Relaxed point defects in Ga2BiP (I-42d)

Each is one defect in a periodic cell, named by the atoms that it adds and removes. Nearby atoms may have rearranged, and its site needn't be the most stable one. Unless it was free, the lattice is the bulk crystal's, which may come from another functional.

One interstitial Zn atom (Bi32Ga64P32Zn, charge +2), relaxed in r2SCAN+rVV10:
129
Lattice="0 -11.7549 -11.5771 -11.7549 0 -11.5771 11.7549 0 -11.5771" pbc="T T T"
P -2.928 -11.749 -31.818
Ga -1.446 -10.554 -30.398
P -0.009 -11.744 -28.926
Ga -4.695 -10.273 -27.499
Ga 1.215 -10.281 -27.511
Ga -1.168 -7.354 -27.512
P -0.002 -8.843 -26.068
P -5.873 -8.815 -26.043
Ga 1.609 -7.777 -24.725
Ga -1.49 -4.101 -24.683
Ga -7.359 -9.996 -24.61
Ga -1.471 -10.021 -24.616
Ga 4.43 -10.023 -24.619
Ga -4.381 -7.647 -24.616
Bi 0.116 -5.901 -23.294
Bi -5.864 -11.741 -23.181
P -2.921 -8.818 -23.167
P 2.973 -8.85 -23.136
P -8.817 -8.825 -23.148
P 8.825 -8.821 -23.143
Ga -9.998 -10.297 -21.711
Ga -4.104 -10.296 -21.722
Ga 1.755 -10.314 -21.717
Ga 7.648 -10.294 -21.707
Ga -1.723 -7.376 -21.722
Ga -7.649 -7.34 -21.715
Ga 4.148 -7.344 -21.718
Ga -4.307 -4.419 -21.706
Zn -1.569 -4.42 -21.708
Ga 1.804 -4.421 -21.72
Ga -1.729 -1.416 -21.708
P -2.929 -11.752 -20.265
P -8.786 -11.74 -20.267
Bi -5.872 -8.815 -20.305
Bi 0.037 -8.807 -20.258
Bi 5.886 -8.828 -20.262
P -8.813 -5.877 -20.259
P -2.965 -5.908 -20.259
P 2.967 -5.887 -20.26
Bi 0.105 -2.915 -20.166
Ga -7.305 -10.559 -18.821
Ga -1.457 -10.566 -18.837
Ga 4.42 -10.577 -18.816
Ga -10.287 -7.059 -18.822
Ga -4.47 -7.104 -18.763
Ga 1.492 -7.051 -18.811
Ga 7.348 -7.064 -18.818
Ga -7.356 -4.71 -18.8
Ga -1.471 -4.713 -18.753
Ga 4.45 -4.699 -18.836
Ga -4.403 -1.163 -18.802
Ga 1.593 -1.069 -18.692
P -5.864 -11.753 -17.367
P 0.003 -11.743 -17.375
Bi -8.802 -8.814 -17.392
Bi -2.915 -8.822 -17.372
Bi 2.948 -8.821 -17.37
Bi 8.82 -8.816 -17.371
P -11.75 -5.879 -17.37
P 5.888 -5.883 -17.36
Bi 2.958 -2.977 -17.364
Bi -2.951 -2.932 -17.362
P -5.878 0 -17.351
P -5.896 -5.872 -17.336
P 0.016 -5.903 -17.349
Ga -4.689 -10.275 -15.931
Ga 1.181 -10.276 -15.926
Ga -7.057 -7.377 -15.912
Ga -1.173 -7.372 -15.908
Ga 4.703 -7.355 -15.924
Ga -10.581 -4.398 -15.94
Ga -4.697 -4.408 -15.907
Ga 1.173 -4.404 -15.914
Ga 7.067 -4.39 -15.94
Ga -7.057 -1.485 -15.918
Ga -1.175 -1.488 -15.915
Ga 4.701 -1.467 -15.941
Bi -2.919 -11.75 -14.495
Bi 2.945 -11.75 -14.49
P -5.86 -8.823 -14.466
P 0.005 -8.832 -14.456
Bi -8.81 -5.858 -14.496
Bi -2.929 -5.883 -14.481
Bi 2.934 -5.89 -14.493
Bi 8.809 -5.89 -14.5
P -5.875 -2.94 -14.462
P 0.006 -2.94 -14.464
P 5.862 -2.949 -14.492
Bi -2.943 -0.007 -14.49
Bi 2.952 -0.009 -14.484
Ga 4.372 -4.111 -13.054
Ga 7.312 -1.722 -13.09
Ga -1.478 -10.006 -13.016
Ga -4.379 -7.645 -13.034
Ga 1.484 -7.643 -13.028
Ga -7.34 -4.127 -13.017
Ga -1.48 -4.12 -13.03
Ga -10.246 -1.767 -13.043
Ga -4.391 -1.759 -13.03
Ga 1.493 -1.759 -13.035
Bi 5.832 -5.911 -11.653
Bi -5.859 -5.888 -11.596
Bi 0.007 -5.878 -11.599
P -8.792 -2.93 -11.572
P -2.938 -2.941 -11.571
P 2.939 -2.943 -11.572
P 8.796 -2.918 -11.57
Bi -11.723 -0.012 -11.612
Bi 0.004 -0.012 -11.595
Bi 5.888 -0.009 -11.564
Ga -1.751 -7.329 -10.142
Ga -4.117 -4.423 -10.137
Ga 1.758 -4.422 -10.138
Ga -7.605 -1.452 -10.142
Ga -1.753 -1.465 -10.137
Ga 4.107 -1.459 -10.141
Bi 0.008 -8.808 -8.701
P -2.935 -5.88 -8.68
Bi -5.86 -2.932 -8.698
Bi 0.004 -2.941 -8.694
P 2.94 -0.002 -8.675
Bi 5.832 -2.897 -8.63
Ga -1.456 -4.697 -7.247
Ga -4.405 -1.174 -7.244
Ga 1.459 -1.185 -7.242
Bi -2.929 -2.935 -5.812
Bi 2.939 -2.933 -5.794
Ga -1.178 -1.468 -4.37
P 0.017 -2.916 -2.913

One interstitial Zn atom (Bi32Ga64P32Zn), relaxed in r2SCAN+rVV10:
129
Lattice="0 -11.7549 -11.5771 -11.7549 0 -11.5771 11.7549 0 -11.5771" pbc="T T T"
P -2.916 -11.751 -31.832
Ga -1.439 -10.573 -30.388
P -5.87 -11.75 -28.909
P 0.001 -5.885 -28.921
Ga -4.687 -10.261 -27.492
Ga 1.195 -10.281 -27.493
Ga -1.186 -7.369 -27.493
Bi 8.82 -11.75 -26.029
P -5.87 -8.823 -26.03
P 0.005 -8.824 -26.039
P 5.878 -8.818 -26.032
P -0.004 -2.945 -26.029
Ga -7.357 -10.003 -24.597
Ga -1.466 -10.015 -24.605
Ga 4.353 -9.96 -24.626
Ga -4.348 -7.683 -24.616
Ga 1.474 -7.631 -24.605
Ga -1.479 -4.142 -24.603
Bi 5.885 -11.67 -23.188
Bi -5.879 -5.976 -23.178
Bi -0.004 -5.887 -23.157
P -8.822 -8.839 -23.131
P -2.908 -8.839 -23.131
P 2.918 -8.806 -23.133
P -2.919 -2.965 -23.129
P 2.936 -2.944 -23.131
Ga -9.999 -10.322 -21.708
Ga -4.112 -10.314 -21.709
Ga 1.752 -10.291 -21.696
Ga 7.656 -10.271 -21.692
Ga -7.647 -7.381 -21.684
Ga -1.74 -7.352 -21.695
Ga 4.12 -7.328 -21.711
Ga -4.097 -4.493 -21.66
Ga 1.757 -4.434 -21.704
Ga -1.744 -1.471 -21.712
Bi -5.864 -8.829 -20.26
Bi 5.874 -8.817 -20.268
P -8.83 -5.898 -20.253
Bi -0.002 -2.95 -20.266
P 2.927 -11.72 -20.202
Bi 0.006 -8.821 -20.241
P -2.916 -5.923 -20.2
P 2.942 -5.882 -20.242
P 8.823 -5.876 -20.24
P 2.941 -0.009 -20.239
Bi -5.877 -2.945 -20.091
Ga -7.326 -10.577 -18.813
Ga -1.454 -10.579 -18.799
Ga 4.429 -10.553 -18.782
Ga -10.312 -7.073 -18.811
Ga -4.421 -7.086 -18.78
Ga 1.463 -7.058 -18.799
Ga 7.332 -7.065 -18.819
Ga -7.392 -4.756 -18.757
Ga -1.441 -4.705 -18.794
Ga 4.429 -4.698 -18.814
Ga 1.448 -1.188 -18.813
Ga -4.36 -1.132 -18.76
P -5.866 -11.747 -17.359
Bi -8.816 -8.824 -17.379
Bi 8.821 -8.818 -17.381
P 5.876 -5.895 -17.359
Bi 2.924 -2.954 -17.384
Bi -8.821 -2.934 -17.353
Bi -2.929 -2.95 -17.353
Bi -2.933 -8.83 -17.349
Bi 2.946 -8.806 -17.348
P -5.88 -5.891 -17.332
P 0.009 -5.881 -17.334
P 0.003 -0.005 -17.344
Ga 7.071 -4.397 -15.974
Ga 4.7 -1.493 -15.975
Ga -4.69 -10.282 -15.902
Ga 1.184 -10.271 -15.91
Ga -7.061 -7.38 -15.915
Ga -1.175 -7.365 -15.908
Ga 4.699 -7.352 -15.897
Ga -10.58 -4.397 -15.911
Ga -4.698 -4.398 -15.904
Ga 1.201 -4.415 -15.898
Ga -7.051 -1.487 -15.904
Ga -1.168 -1.494 -15.91
P 0.008 -8.817 -14.451
Bi -8.817 -5.883 -14.482
Bi -2.933 -5.877 -14.471
Bi 8.806 -5.88 -14.489
P 0.013 -2.945 -14.452
P 5.889 -2.941 -14.547
Bi -8.817 -0.008 -14.471
Bi -2.932 -0.005 -14.483
Bi 2.957 -0.017 -14.492
Bi 2.957 -5.874 -14.437
P -5.874 -2.942 -14.444
Ga -1.48 -9.978 -13.03
Ga 1.497 -7.653 -13.031
Ga -4.392 -7.637 -13.02
Ga -7.37 -4.126 -13.022
Ga -1.473 -4.119 -13.017
Ga 4.45 -4.073 -13.023
Ga -10.276 -1.766 -13.017
Ga -4.379 -1.758 -13.021
Ga 1.485 -1.752 -13.024
Ga 7.34 -1.796 -13.04
P -2.928 -8.802 -11.555
Bi -5.876 -5.876 -11.587
Bi 0.012 -5.882 -11.591
P -2.931 -2.941 -11.554
P 2.924 -2.926 -11.55
Bi -5.872 -0.008 -11.586
Bi 0.014 -0.001 -11.579
Zn 5.897 -2.938 -11.308
Ga -1.749 -7.321 -10.132
Ga -4.116 -4.428 -10.128
Ga 1.755 -4.423 -10.135
Ga -7.631 -1.457 -10.128
Ga -1.746 -1.454 -10.126
Ga 4.103 -1.398 -10.088
Bi 0.002 -8.823 -8.703
Bi -5.873 -2.942 -8.692
Bi 0.012 -2.94 -8.691
P -2.931 -0.004 -8.665
Ga -1.439 -4.697 -7.236
Ga -4.418 -1.186 -7.237
Ga 1.446 -1.181 -7.22
Bi -2.913 -2.931 -5.807
P -0.001 -0.004 -5.758
Ga -1.186 -1.476 -4.324
Bi -0.006 -0.002 -0.012

One interstitial Zn atom (Bi32Ga64P32Zn, charge +1, atomic moments summing to 0.6 μB), relaxed in r2SCAN+rVV10:
129
Lattice="0 -11.7549 -11.5771 -11.7549 0 -11.5771 11.7549 0 -11.5771" pbc="T T T"
P -2.924 -11.753 -31.811
Ga -1.433 -10.568 -30.389
Bi -2.929 -8.821 -28.953
P 0.016 -11.741 -28.915
Ga -4.692 -10.27 -27.502
Ga 1.216 -10.273 -27.501
Ga -1.163 -7.368 -27.51
P 0.013 -8.836 -26.055
P -5.876 -8.818 -26.043
Ga 1.622 -7.749 -24.719
Ga -1.493 -4.121 -24.666
Ga -7.36 -10 -24.61
Ga -1.47 -10.012 -24.615
Ga 4.433 -10.025 -24.61
Ga -4.384 -7.647 -24.617
Bi 0.107 -5.944 -23.302
Bi -5.869 -11.751 -23.176
P -2.934 -8.83 -23.162
P -8.815 -8.825 -23.144
P 2.982 -8.847 -23.133
P 8.826 -8.82 -23.133
P 2.946 -2.933 -23.136
Ga -9.987 -10.3 -21.704
Ga -4.113 -10.306 -21.719
Ga 1.76 -10.311 -21.716
Ga 7.649 -10.304 -21.703
Ga -1.731 -7.363 -21.74
Ga -7.648 -7.347 -21.706
Ga 4.144 -7.331 -21.713
Ga -4.282 -4.421 -21.712
Zn -1.527 -4.411 -21.697
Ga 1.763 -4.424 -21.711
Ga -1.722 -1.441 -21.689
P -2.927 -11.752 -20.256
P -8.763 -11.727 -20.253
Bi -5.869 -8.817 -20.284
Bi 0.017 -8.814 -20.272
Bi 5.887 -8.826 -20.269
P -2.958 -5.889 -20.266
P 2.951 -5.884 -20.254
P -8.811 -5.88 -20.25
P 8.826 -5.88 -20.249
Bi 0.11 -2.874 -20.134
Ga -7.291 -10.563 -18.813
Ga -1.451 -10.569 -18.821
Ga 4.426 -10.576 -18.815
Ga -10.286 -7.063 -18.814
Ga -4.454 -7.088 -18.798
Ga 1.468 -7.055 -18.817
Ga 7.343 -7.062 -18.819
Ga -7.346 -4.71 -18.794
Ga -1.471 -4.699 -18.77
Ga 4.439 -4.699 -18.83
Ga -4.406 -1.17 -18.802
Ga 1.605 -1.064 -18.707
P 0.005 -11.751 -17.362
Bi -8.795 -8.817 -17.384
Bi -2.928 -8.813 -17.377
Bi 2.94 -8.818 -17.378
P -11.744 -5.881 -17.357
P 5.884 -5.882 -17.359
Bi 2.969 -2.956 -17.354
Bi -2.942 -2.928 -17.354
P -5.879 -5.877 -17.339
P 0.008 -5.891 -17.347
P -5.875 -0.001 -17.35
Ga -4.67 -10.275 -15.923
Ga 1.18 -10.27 -15.923
Ga -7.037 -7.382 -15.924
Ga -1.176 -7.37 -15.91
Ga 4.7 -7.363 -15.929
Ga -10.573 -4.393 -15.931
Ga -4.696 -4.399 -15.906
Ga 1.179 -4.396 -15.917
Ga 7.062 -4.392 -15.937
Ga -7.055 -1.487 -15.919
Ga -1.163 -1.48 -15.915
Ga 4.718 -1.475 -15.922
Bi -2.918 -11.751 -14.485
P -5.852 -8.826 -14.459
P 0.006 -8.824 -14.451
Bi -8.783 -5.86 -14.511
Bi -2.93 -5.878 -14.481
Bi 2.939 -5.884 -14.491
Bi 8.814 -5.895 -14.508
P -5.874 -2.938 -14.455
P 0.008 -2.939 -14.458
P 5.873 -2.95 -14.473
Bi -2.935 -0.002 -14.493
Bi 2.958 -0.009 -14.48
Ga 7.347 -1.743 -13.073
Ga -1.473 -10.001 -13.012
Ga -4.374 -7.64 -13.027
Ga 1.49 -7.637 -13.025
Ga -7.348 -4.119 -13.011
Ga -1.479 -4.12 -13.027
Ga 4.375 -4.113 -13.047
Ga -10.253 -1.76 -13.033
Ga -4.382 -1.758 -13.028
Ga 1.498 -1.759 -13.031
Bi -5.861 -5.882 -11.594
Bi 0.009 -5.876 -11.592
Bi 5.829 -5.916 -11.638
P -2.931 -2.939 -11.564
P 2.942 -2.941 -11.564
P 8.798 -2.934 -11.563
Bi -11.728 -0.006 -11.588
Bi 0.009 -0.006 -11.595
Bi 5.898 -0.015 -11.576
Ga -1.745 -7.329 -10.134
Ga -4.109 -4.426 -10.133
Ga 1.763 -4.427 -10.135
Ga -7.613 -1.454 -10.135
Ga -1.748 -1.457 -10.134
Ga 4.116 -1.451 -10.138
Bi 0.012 -8.815 -8.696
Bi -5.863 -2.938 -8.697
Bi 0.008 -2.943 -8.697
P 2.941 -0.001 -8.673
Bi 5.837 -2.908 -8.638
Ga -1.445 -4.699 -7.24
Ga -4.404 -1.181 -7.243
Ga 1.456 -1.183 -7.242
Bi -2.928 -2.942 -5.805
Bi 2.941 -2.935 -5.797
P -5.853 -0.002 -5.777
Ga -1.176 -1.48 -4.359
P 0.014 -2.928 -2.898
Bi 2.941 0 -2.912

One interstitial Li atom (Bi12Ga24LiP12, charge -1), loosely relaxed in r2SCAN+rVV10:
49
Lattice="2.9387 -8.8161 -5.7886 2.9387 8.8161 -5.7886 8.8161 -2.9387 5.7886" pbc="T T T"
Bi 5.95 -3.024 -8.691
P 8.806 -0.043 -8.688
Bi 5.867 2.901 -8.694
Ga 4.373 1.13 -7.254
Ga 4.458 -4.815 -7.234
Ga 7.364 -1.236 -7.237
P 5.904 -5.906 -5.755
Bi 8.826 -2.994 -5.792
P 5.884 -0.031 -5.828
Bi 8.8 2.921 -5.775
Ga 4.659 -1.493 -4.41
Ga 10.6 -1.5 -4.381
Ga 4.742 4.365 -4.365
Ga 4.7 -7.377 -4.331
Ga 12.976 -4.468 -4.347
Ga 6.982 -4.35 -4.312
Ga 7.068 1.415 -4.331
Ga 11.396 -6.44 -3.413
Bi 8.699 -5.944 -3.055
P 11.732 -2.986 -2.935
P 5.822 -2.893 -2.897
Bi 8.822 -0.075 -2.906
Bi 3.021 -0.02 -2.858
P 5.88 2.885 -2.909
Bi 8.79 5.88 -2.908
Ga 10.357 1.795 -1.614
Ga 10.305 -10.008 -1.481
Ga 4.402 -4.151 -1.467
Ga 10.127 -4.157 -1.544
Ga 1.477 -1.756 -1.46
Ga 7.368 4.074 -1.479
Ga 7.324 -7.625 -1.449
Ga 4.473 1.72 -1.368
Ga 7.173 -1.686 -1.312
Bi 11.745 -5.887 -0.132
P 8.908 2.911 -0.136
P 8.827 -8.824 -0.037
P 2.947 -2.959 -0.03
P 8.786 -2.92 -0.025
Bi 0.01 -0.008 -0.008
Bi 11.759 -0.013 -0.038
Li 8.726 0.439 0.231
Bi 5.956 0.195 0.276
Ga 10.069 -7.358 1.379
Ga 7.622 -4.385 1.431
Ga 4.133 -1.456 1.387
Ga 10.061 -1.582 1.501
P 8.9 -5.861 2.787
P 8.851 -0.04 2.845

One interstitial Li atom (Bi12Ga24LiP12, atomic moments summing to 0.5 μB), loosely relaxed in r2SCAN+rVV10:
49
Lattice="2.9387 -8.8161 -5.7886 2.9387 8.8161 -5.7886 8.8161 -2.9387 5.7886" pbc="T T T"
Bi 5.907 -2.991 -8.689
P 8.809 -0.042 -8.7
Bi 5.882 2.918 -8.697
Ga 4.404 1.142 -7.266
Ga 4.452 -4.757 -7.226
Ga 7.355 -1.22 -7.248
P 5.901 -5.886 -5.76
Bi 8.833 -2.979 -5.812
P 5.887 -0.023 -5.822
Bi 2.971 2.915 -5.816
Bi 8.812 2.931 -5.784
Bi 2.944 8.8 -5.776
Ga 4.679 -1.477 -4.38
Ga 10.597 -1.502 -4.374
Ga 4.723 4.403 -4.356
Ga 4.707 -7.36 -4.334
Ga 12.936 -4.475 -4.336
Ga 7.021 -4.352 -4.335
Ga 7.051 1.454 -4.349
Ga 11.045 -6.729 -3.767
P 11.738 -2.975 -2.925
P 5.857 -2.895 -2.891
Bi 8.81 -0.05 -2.945
P 5.864 2.908 -2.914
Bi 8.678 -5.837 -2.839
Bi 3.032 -0.027 -2.817
Ga 10.377 1.753 -1.605
Ga 10.303 -10.024 -1.469
Ga 4.414 -4.139 -1.472
Ga 10.218 -4.094 -1.459
Ga 7.352 4.085 -1.491
Ga 7.299 -7.69 -1.411
Ga 1.472 -1.76 -1.441
Ga 4.476 1.744 -1.361
Ga 7.206 -1.673 -1.338
Bi 11.766 -5.871 -0.09
P 8.897 2.911 -0.138
P 8.837 -8.835 -0.024
P 2.956 -2.957 -0.029
P 8.804 -2.888 0.001
Li 8.791 0.282 0.074
Bi 5.963 0.186 0.267
Ga 10.066 -7.353 1.387
Ga 7.642 -4.387 1.43
Ga 4.142 -1.468 1.399
Ga 10.097 -1.574 1.532
P 8.897 -5.862 2.805
Bi 5.87 -2.948 2.875
P 8.871 -0.034 2.88

One interstitial Li atom (Bi32Ga64LiP32, charge +1), relaxed in r2SCAN+rVV10:
129
Lattice="0 -11.7549 -11.5771 -11.7549 0 -11.5771 11.7549 0 -11.5771" pbc="T T T"
Ga -1.44 -10.569 -30.39
P 0.007 -11.75 -28.919
P 0.006 -5.884 -28.933
Ga -4.694 -10.273 -27.498
Ga 1.212 -10.276 -27.502
Ga -1.168 -7.374 -27.51
P 0.013 -8.834 -26.051
P -5.878 -8.821 -26.038
P 0.005 -2.944 -26.037
Ga 1.598 -7.715 -24.696
Ga -7.364 -10.003 -24.605
Ga -1.472 -10.01 -24.611
Ga 4.425 -10.019 -24.608
Ga -4.385 -7.648 -24.613
Ga -1.49 -4.143 -24.638
Bi 0.082 -5.958 -23.275
P -2.932 -8.829 -23.153
P -8.82 -8.829 -23.138
P 2.972 -8.839 -23.137
P 8.82 -8.82 -23.135
P -2.953 -2.945 -23.13
P 2.93 -2.946 -23.132
Ga -9.998 -10.308 -21.704
Ga -4.114 -10.313 -21.72
Ga 1.756 -10.306 -21.717
Ga 7.643 -10.3 -21.701
Ga -1.732 -7.356 -21.736
Ga -7.647 -7.344 -21.705
Ga 4.134 -7.331 -21.71
Ga -4.258 -4.424 -21.711
Li -1.509 -4.405 -21.708
Ga 1.731 -4.428 -21.709
Ga -1.729 -1.447 -21.685
P -8.78 -11.742 -20.251
Bi -5.862 -8.813 -20.288
Bi 0.008 -8.819 -20.27
Bi 5.88 -8.823 -20.266
P -2.944 -5.875 -20.27
P 2.936 -5.88 -20.257
P 2.936 -11.753 -20.249
P -8.816 -5.881 -20.249
P 8.823 -5.883 -20.249
Bi 0.082 -2.871 -20.156
P -2.929 0.001 -20.239
Ga -7.297 -10.56 -18.814
Ga -1.451 -10.579 -18.821
Ga 4.421 -10.575 -18.813
Ga -10.293 -7.065 -18.814
Ga -4.422 -7.076 -18.806
Ga 1.46 -7.058 -18.815
Ga 7.339 -7.063 -18.816
Ga -7.347 -4.706 -18.8
Ga -1.465 -4.679 -18.77
Ga 4.432 -4.703 -18.832
Ga -4.415 -1.171 -18.806
Ga 1.573 -1.112 -18.718
Bi -8.8 -8.817 -17.384
Bi -2.925 -8.818 -17.376
Bi 2.935 -8.819 -17.375
Bi 8.819 -8.823 -17.375
P -5.868 -5.876 -17.355
P 5.879 -5.884 -17.358
Bi -2.949 -2.925 -17.351
P 0.002 -5.885 -17.349
Bi 2.973 -2.964 -17.342
P -5.88 -0.002 -17.348
Ga -4.679 -10.274 -15.924
Ga 1.179 -10.274 -15.92
Ga -7.034 -7.379 -15.933
Ga -1.179 -7.366 -15.912
Ga 4.697 -7.366 -15.925
Ga -10.576 -4.397 -15.926
Ga -4.699 -4.398 -15.906
Ga 1.178 -4.4 -15.914
Ga 7.063 -4.395 -15.934
Ga -7.059 -1.488 -15.916
Ga -1.171 -1.484 -15.912
Ga 4.718 -1.478 -15.912
P -5.857 -8.823 -14.46
P 0.002 -8.822 -14.452
Bi -8.782 -5.867 -14.516
Bi -2.934 -5.879 -14.481
Bi 2.936 -5.889 -14.486
Bi 8.813 -5.898 -14.506
P -5.88 -2.94 -14.451
P 0.006 -2.941 -14.457
P 5.889 -2.947 -14.46
Bi -2.938 -0.004 -14.485
Bi 2.953 -0.009 -14.479
Ga -1.481 -10.001 -13.016
Ga -4.382 -7.637 -13.024
Ga 1.485 -7.639 -13.02
Ga -7.359 -4.122 -13.011
Ga -1.481 -4.121 -13.025
Ga 4.378 -4.115 -13.045
Ga -10.263 -1.763 -13.028
Ga -4.387 -1.76 -13.024
Ga 1.492 -1.759 -13.028
Ga 7.36 -1.741 -13.042
Bi -5.869 -5.88 -11.588
Bi 0.003 -5.877 -11.589
Bi 5.835 -5.908 -11.628
P -2.934 -2.942 -11.563
P 2.939 -2.942 -11.565
Bi -11.745 -0.008 -11.588
Bi -5.878 -0.004 -11.592
Bi 0.004 -0.006 -11.592
Bi 5.89 -0.009 -11.573
Ga -1.749 -7.334 -10.133
Ga -4.112 -4.428 -10.133
Ga 1.759 -4.427 -10.134
Ga -7.624 -1.466 -10.134
Ga -1.751 -1.46 -10.134
Ga 4.11 -1.451 -10.137
Bi 0.007 -8.819 -8.694
Bi -5.868 -2.943 -8.697
Bi 0.004 -2.945 -8.696
Bi 5.839 -2.915 -8.653
P -2.933 -0.004 -8.677
Ga -1.448 -4.702 -7.241
Ga -4.413 -1.185 -7.241
Ga 1.454 -1.185 -7.241
Bi -2.933 -2.944 -5.804
Bi 2.937 -2.937 -5.793
P -5.86 -0.003 -5.776
P 0.001 -0.004 -5.778
Ga -1.178 -1.494 -4.351
Bi -2.924 -0.002 -2.91
Bi 2.935 -0.004 -2.907
